Relaxed structures from a DFT study of the reaction O-SiCl3* + H2O → O-SiCl2(OH)* + HCl (co-reactant's ligand exchange; following O-H* + SiCl4 → O-SiCl3* + HCl; the grafted Si is bonded to one O of the surface) on amorphous SiO2 with 4.1 OH per nm²

They can include metastable forms and reference structures, such as a clean host or a free molecule. Learned potentials proposed many of the starting structures, and made any amorphous part.

A slab (Cl2H12O61Si30), relaxed in r2SCAN+rVV10 with the first 34 atoms held:
105
Lattice="12.0481 0 0 -0.1842 12.0409 0 0 0 25" pbc="T T F"
H 6.495 8.504 6
H 1.397 2.37 6.221
H 5.891 4.253 6.189
H 11.44 11.547 6.235
O 0.269 11.591 6.618
O 0.771 2.226 6.933
O 8.161 3.645 7.092
H 10.633 4.226 7.212
Si 6.606 3.958 7.436
Si 6.571 8.685 7.449
Si 0.771 0.764 7.654
O 7.192 10.182 7.744
H 2.94 4.14 7.884
Si 9.444 3.98 8.027
O 5.941 2.668 8.148
O 7.549 7.546 8.092
O 5.076 8.57 8.086
O 2.237 0.405 8.21
O 6.488 5.182 8.481
O 9.145 0.083 8.704
O 11.695 0.874 8.784
O 9.067 5.368 8.81
O 3.884 10.753 8.875
O 9.703 2.679 8.951
Si 7.654 6.183 8.968
Si 7.948 10.878 9.001
Si 3.326 0.06 9.347
Si 10.2 1.178 9.301
Si 4.285 9.267 9.312
O 8.806 9.659 9.647
O 2.968 8.441 9.835
O 6.863 11.426 10.101
O 5.329 9.28 10.562
O 2.308 11.819 10.685
Si 3.01 4.297 9.333
O 3.003 5.893 9.469
O 4.472 1.165 9.662
Si 5.365 2.518 9.669
O 4.382 3.749 9.986
O 1.805 3.594 10.163
O 7.318 6.418 10.535
Si 2.849 7.024 10.582
O 6.529 2.635 10.81
O 10.354 1.092 10.901
Si 9.202 9.466 11.211
O 1.414 6.791 11.303
O 10.698 9.973 11.471
O 11.734 3.27 11.571
O 4.136 7.034 11.582
Si 1.303 3.312 11.681
O 8.999 7.956 11.712
Si 7.116 11.491 11.704
O 9.054 3.179 11.786
Si 10.459 2.353 11.92
Si 4.963 8.406 11.914
O 7.972 0.867 12.017
Si 7.616 2.438 12.001
Si 7.652 7.08 11.965
Si 2.016 0.285 12.141
O 8.197 10.369 12.103
O 1.956 1.916 12.223
O 0.337 11.784 12.352
O 6.412 8.006 12.487
O 1.695 4.57 12.658
O 5.882 11.338 12.74
Si 1.184 6.119 12.77
Si 11.465 10.54 12.771
O 3.977 9.268 12.854
O 7.926 6.042 13.165
O 0.298 9.295 13.293
O 2.765 11.628 13.269
O 10.727 1.788 13.406
O 11.72 6.146 13.372
O 7.145 2.745 13.524
O 1.982 7.155 13.748
O 10.405 11.16 13.855
Si 3.373 10.285 13.961
Si 10.311 0.618 14.435
Si 1.192 8.456 14.363
Si 5.956 11.282 14.393
H 8.005 10.381 14.506
Si 8.233 6.469 14.721
O 9.684 7.223 14.715
O 8.752 0.85 14.764
Si 7.429 1.814 14.845
Si 11.179 6.648 14.846
O 2.291 9.506 14.888
O 7.123 10.253 14.874
O 4.57 10.697 14.944
O 6.241 0.736 14.977
H 7.015 8.336 15.15
O 7.092 7.393 15.358
O 0.131 7.814 15.406
O 8.366 5.118 15.621
O 11.182 0.761 15.787
O 11.056 5.417 15.888
H 7.64 3.702 15.991
H 9.274 4.976 15.956
H 11.763 4.798 16.108
O 7.533 2.733 16.161
Cl 0.95 2.949 16.658
H 9.173 2.602 16.947
Si 11.327 1.807 17.009
O 10.107 2.841 17.114
Cl 11.633 0.753 18.703

A slab (Cl2H12O61Si30), relaxed in r2SCAN+rVV10 with the first 34 atoms held:
105
Lattice="12.0481 0 0 -0.1842 12.0409 0 0 0 25" pbc="T T F"
H 6.495 8.504 6
H 1.397 2.37 6.221
H 5.891 4.253 6.189
H 11.44 11.547 6.235
O 0.269 11.591 6.618
O 0.771 2.226 6.933
O 8.161 3.645 7.092
H 10.633 4.226 7.212
Si 6.606 3.958 7.436
Si 6.571 8.685 7.449
Si 0.771 0.764 7.654
O 7.192 10.182 7.744
H 2.94 4.14 7.884
Si 9.444 3.98 8.027
O 5.941 2.668 8.148
O 7.549 7.546 8.092
O 5.076 8.57 8.086
O 2.237 0.405 8.21
O 6.488 5.182 8.481
O 9.145 0.083 8.704
O 11.695 0.874 8.784
O 9.067 5.368 8.81
O 3.884 10.753 8.875
O 9.703 2.679 8.951
Si 7.654 6.183 8.968
Si 7.948 10.878 9.001
Si 3.326 0.06 9.347
Si 10.2 1.178 9.301
Si 4.285 9.267 9.312
O 8.806 9.659 9.647
O 2.968 8.441 9.835
O 6.863 11.426 10.101
O 5.329 9.28 10.562
O 2.308 11.819 10.685
Si 3.03 4.301 9.329
O 3.033 5.897 9.449
O 4.468 1.166 9.661
Si 5.371 2.512 9.671
O 4.395 3.749 9.989
O 1.824 3.605 10.167
O 7.323 6.417 10.536
Si 2.862 7.017 10.571
O 6.528 2.611 10.816
O 10.353 1.094 10.899
Si 9.198 9.471 11.215
O 1.422 6.749 11.274
O 11.729 3.282 11.528
O 10.684 9.999 11.501
O 4.142 7.029 11.577
Si 1.294 3.312 11.666
O 9.007 7.956 11.707
Si 7.111 11.49 11.706
O 9.039 3.185 11.759
Si 10.448 2.373 11.895
Si 4.969 8.402 11.913
O 7.977 0.859 12.041
Si 7.613 2.431 12.014
Si 7.663 7.079 11.966
Si 2.013 0.275 12.143
O 8.181 10.359 12.102
O 1.937 1.916 12.24
O 0.335 11.787 12.379
O 6.416 7.999 12.486
O 1.674 4.55 12.683
O 5.869 11.329 12.729
Si 1.174 6.117 12.752
Si 11.431 10.57 12.813
O 3.978 9.257 12.854
O 7.947 6.047 13.168
O 11.709 6.148 13.341
O 2.772 11.618 13.26
O 10.726 1.836 13.383
O 0.24 9.316 13.358
O 7.153 2.758 13.529
O 1.966 7.17 13.714
O 10.374 11.227 13.881
Si 3.377 10.275 13.961
Si 1.174 8.451 14.373
Si 5.963 11.281 14.383
Si 10.317 0.703 14.454
H 8.026 10.409 14.527
Si 8.244 6.462 14.73
O 9.701 7.207 14.746
O 8.786 0.966 14.847
H 1.36 3.114 14.803
Si 11.187 6.605 14.84
Si 7.406 1.864 14.892
O 2.29 9.494 14.881
O 7.134 10.256 14.86
O 4.576 10.692 14.939
O 6.259 0.73 14.954
H 7.028 8.331 15.148
O 7.102 7.389 15.36
O 0.146 7.76 15.418
O 0.71 3.136 15.514
O 8.374 5.11 15.625
O 11.291 0.891 15.732
H 11.768 4.598 15.745
O 11.111 5.316 15.819
H 9.288 4.955 15.925
H 7.561 3.715 16.084
O 7.313 2.774 16.193
Si 0.42 1.775 16.377
Cl 2.111 0.667 16.457
Cl 11.889 2.395 18.202

A slab (Cl2H12O61Si30), relaxed in r2SCAN+rVV10 with the first 34 atoms held:
105
Lattice="12.0481 0 0 -0.1842 12.0409 0 0 0 25" pbc="T T F"
H 6.495 8.504 6
H 1.397 2.37 6.221
H 5.891 4.253 6.189
H 11.44 11.547 6.235
O 0.269 11.591 6.618
O 0.771 2.226 6.933
O 8.161 3.645 7.092
H 10.633 4.226 7.212
Si 6.606 3.958 7.436
Si 6.571 8.685 7.449
Si 0.771 0.764 7.654
O 7.192 10.182 7.744
H 2.94 4.14 7.884
Si 9.444 3.98 8.027
O 5.941 2.668 8.148
O 7.549 7.546 8.092
O 5.076 8.57 8.086
O 2.237 0.405 8.21
O 6.488 5.182 8.481
O 9.145 0.083 8.704
O 11.695 0.874 8.784
O 9.067 5.368 8.81
O 3.884 10.753 8.875
O 9.703 2.679 8.951
Si 7.654 6.183 8.968
Si 7.948 10.878 9.001
Si 3.326 0.06 9.347
Si 10.2 1.178 9.301
Si 4.285 9.267 9.312
O 8.806 9.659 9.647
O 2.968 8.441 9.835
O 6.863 11.426 10.101
O 5.329 9.28 10.562
O 2.308 11.819 10.685
Si 3.013 4.294 9.329
O 3.009 5.89 9.458
O 4.47 1.164 9.66
Si 5.365 2.515 9.668
O 4.383 3.747 9.987
O 1.805 3.589 10.151
O 7.325 6.416 10.537
Si 2.849 7.02 10.57
O 6.527 2.622 10.807
O 10.352 1.097 10.902
Si 9.195 9.475 11.218
O 1.403 6.788 11.273
O 10.677 10.003 11.517
O 11.732 3.277 11.556
O 4.134 7.027 11.574
Si 1.301 3.309 11.668
O 9.004 7.961 11.713
Si 7.104 11.494 11.706
O 9.04 3.186 11.768
Si 10.448 2.369 11.908
Si 4.966 8.395 11.908
O 7.967 0.865 12.035
Si 7.608 2.438 12.007
Si 7.661 7.079 11.966
Si 2.01 0.28 12.141
O 8.173 10.362 12.106
O 1.954 1.913 12.214
O 0.33 11.792 12.382
O 6.412 7.993 12.485
O 1.699 4.574 12.636
Si 1.176 6.12 12.74
O 5.859 11.337 12.727
Si 11.43 10.577 12.826
O 3.985 9.253 12.854
O 7.946 6.048 13.171
O 11.714 6.131 13.348
O 2.764 11.609 13.257
O 10.706 1.832 13.403
O 0.234 9.322 13.377
O 7.129 2.765 13.517
O 1.963 7.169 13.709
O 10.373 11.232 13.899
Si 3.368 10.267 13.951
Si 1.174 8.446 14.375
Si 5.939 11.294 14.38
Si 10.274 0.702 14.465
H 7.996 10.414 14.507
Si 8.239 6.466 14.73
O 8.731 0.947 14.82
Si 11.194 6.595 14.84
O 9.706 7.19 14.753
Si 7.369 1.869 14.877
O 2.303 9.471 14.884
O 7.112 10.273 14.865
O 4.554 10.703 14.944
O 6.212 0.746 14.951
H 7.028 8.348 15.132
O 7.109 7.409 15.357
O 0.153 7.744 15.424
Cl 1.326 2.92 15.564
O 8.347 5.119 15.635
O 11.157 0.916 15.804
O 11.099 5.311 15.836
H 11.812 4.661 15.871
H 9.255 4.945 15.938
H 7.534 3.719 16.07
O 1.311 12.016 16.136
O 7.293 2.777 16.181
Si 0.539 1.234 16.444
H 2.201 11.972 16.494
Cl 0.337 1.606 18.418

A slab (Cl2H12O61Si30), relaxed in r2SCAN+rVV10 with the first 34 atoms held:
105
Lattice="12.0481 0 0 -0.1842 12.0409 0 0 0 25" pbc="T T F"
H 6.495 8.504 6
H 1.397 2.37 6.221
H 5.891 4.253 6.189
H 11.44 11.547 6.236
O 0.269 11.59 6.618
O 0.771 2.226 6.933
O 8.161 3.645 7.092
H 10.634 4.226 7.212
Si 6.606 3.958 7.436
Si 6.571 8.685 7.449
Si 0.771 0.764 7.654
O 7.192 10.182 7.744
H 2.94 4.14 7.884
Si 9.444 3.98 8.027
O 5.941 2.668 8.148
O 7.549 7.546 8.092
O 5.076 8.57 8.086
O 2.237 0.405 8.21
O 6.488 5.182 8.481
O 9.145 0.083 8.704
O 11.695 0.874 8.784
O 9.067 5.368 8.81
O 3.884 10.753 8.875
O 9.703 2.679 8.951
Si 7.654 6.183 8.968
Si 7.948 10.878 9
Si 3.326 0.06 9.346
Si 10.2 1.178 9.301
Si 4.285 9.267 9.312
O 8.806 9.659 9.647
O 2.968 8.441 9.835
O 6.863 11.426 10.101
O 5.329 9.28 10.562
O 2.308 11.819 10.685
Si 3.009 4.297 9.332
O 3.002 5.892 9.467
O 4.472 1.165 9.662
Si 5.364 2.518 9.669
O 4.381 3.749 9.987
O 1.804 3.593 10.161
O 7.319 6.419 10.534
Si 2.849 7.023 10.58
O 6.529 2.635 10.81
O 10.354 1.093 10.901
Si 9.202 9.468 11.211
O 1.413 6.79 11.301
O 10.697 9.977 11.475
O 11.734 3.272 11.57
O 4.137 7.032 11.58
Si 1.303 3.312 11.679
O 8.999 7.957 11.713
Si 7.114 11.49 11.705
O 9.051 3.18 11.785
Si 10.457 2.355 11.92
Si 4.963 8.404 11.914
O 7.969 0.867 12.021
Si 7.614 2.438 12.001
Si 7.654 7.081 11.965
Si 2.016 0.284 12.141
O 8.196 10.369 12.102
O 1.955 1.915 12.222
O 0.339 11.782 12.358
O 6.411 8.004 12.489
O 1.697 4.57 12.656
O 5.88 11.332 12.738
Si 1.185 6.119 12.767
Si 11.46 10.544 12.778
O 3.974 9.265 12.852
O 7.93 6.042 13.164
O 0.286 9.294 13.304
O 2.768 11.627 13.268
O 10.724 1.793 13.406
O 11.722 6.144 13.371
O 7.142 2.749 13.523
O 1.981 7.158 13.744
O 10.401 11.169 13.861
Si 3.373 10.283 13.96
Si 10.307 0.628 14.44
Si 1.19 8.454 14.365
Si 5.955 11.279 14.391
H 8.011 10.394 14.523
Si 8.239 6.459 14.721
O 9.69 7.211 14.721
O 8.748 0.862 14.77
Si 7.419 1.818 14.845
Si 11.186 6.637 14.849
O 2.289 9.505 14.887
O 7.125 10.256 14.876
O 4.571 10.69 14.943
O 6.234 0.735 14.97
H 7.017 8.322 15.151
O 7.099 7.38 15.364
O 0.137 7.803 15.412
O 8.37 5.103 15.614
O 11.178 0.776 15.792
O 11.065 5.4 15.884
H 7.623 3.702 15.993
H 9.274 4.953 15.952
H 11.78 4.8 16.13
O 7.503 2.735 16.164
Cl 0.924 2.929 16.784
Si 11.281 1.797 17.04
H 9.132 2.601 16.954
O 10.068 2.842 17.111
Cl 11.498 0.703 18.724

A slab (Cl2H12O61Si30), relaxed in r2SCAN+rVV10 with the first 34 atoms held:
105
Lattice="12.0481 0 0 -0.1842 12.0409 0 0 0 25" pbc="T T F"
H 6.495 8.504 6
H 1.397 2.37 6.221
H 5.891 4.253 6.189
H 11.44 11.547 6.236
O 0.269 11.59 6.618
O 0.771 2.226 6.933
O 8.161 3.645 7.092
H 10.634 4.226 7.212
Si 6.606 3.958 7.436
Si 6.571 8.685 7.449
Si 0.771 0.764 7.654
O 7.192 10.182 7.744
H 2.94 4.14 7.884
Si 9.444 3.98 8.027
O 5.941 2.668 8.148
O 7.549 7.546 8.092
O 5.076 8.57 8.086
O 2.237 0.405 8.21
O 6.488 5.182 8.481
O 9.145 0.083 8.704
O 11.695 0.874 8.784
O 9.067 5.368 8.81
O 3.884 10.753 8.875
O 9.703 2.679 8.951
Si 7.654 6.183 8.968
Si 7.948 10.878 9
Si 3.326 0.06 9.346
Si 10.2 1.178 9.301
Si 4.285 9.267 9.312
O 8.806 9.659 9.647
O 2.968 8.441 9.835
O 6.863 11.426 10.101
O 5.329 9.28 10.562
O 2.308 11.819 10.685
Si 3.006 4.296 9.33
O 2.997 5.892 9.459
O 4.473 1.165 9.663
Si 5.361 2.52 9.67
O 4.38 3.752 9.986
O 1.804 3.581 10.153
O 7.322 6.432 10.531
Si 2.845 7.019 10.577
O 6.52 2.636 10.823
O 10.328 1.088 10.904
Si 9.206 9.474 11.211
O 1.41 6.785 11.291
O 10.693 10.002 11.476
O 11.734 3.254 11.556
O 4.143 7.02 11.565
Si 1.304 3.308 11.674
O 9.002 7.969 11.722
Si 7.103 11.48 11.701
O 9.041 3.17 11.797
Si 10.454 2.351 11.92
Si 4.96 8.394 11.908
Si 7.602 2.442 12.016
Si 7.659 7.084 11.966
Si 2.018 0.282 12.143
O 7.923 0.863 12.068
O 8.2 10.377 12.105
O 1.965 1.915 12.222
O 0.335 11.797 12.363
O 6.41 8.002 12.491
O 1.696 4.568 12.64
O 5.858 11.275 12.712
Si 1.169 6.114 12.76
O 3.955 9.244 12.84
Si 11.457 10.558 12.785
O 7.945 6.029 13.14
O 11.707 6.145 13.347
O 0.279 9.308 13.301
O 2.767 11.613 13.269
O 10.721 1.795 13.406
O 7.137 2.762 13.551
O 1.967 7.158 13.731
O 10.399 11.188 13.874
Si 3.349 10.253 13.954
Si 1.16 8.439 14.363
H 7.986 10.298 14.393
Si 5.94 11.208 14.357
Si 10.311 0.646 14.454
Si 8.243 6.361 14.724
O 8.753 0.917 14.806
Si 7.377 1.772 14.825
O 9.713 7.037 14.809
O 7.138 10.226 14.847
O 6.21 0.675 14.922
Si 11.239 6.531 14.894
O 2.266 9.491 14.886
O 4.563 10.636 14.936
H 7.037 8.245 15.159
O 7.113 7.305 15.37
O 0.108 7.798 15.399
O 8.351 4.982 15.551
O 11.164 0.823 15.816
H 7.563 4.476 15.774
O 11.533 5.324 15.895
H 10.918 4.616 16.142
O 7.305 2.674 16.189
H 9.237 3.175 16.71
O 10.195 3.107 16.835
H 6.824 2.274 16.919
Si 10.881 1.675 17.164
Cl 0.595 2.03 18.064
Cl 9.647 0.59 18.367
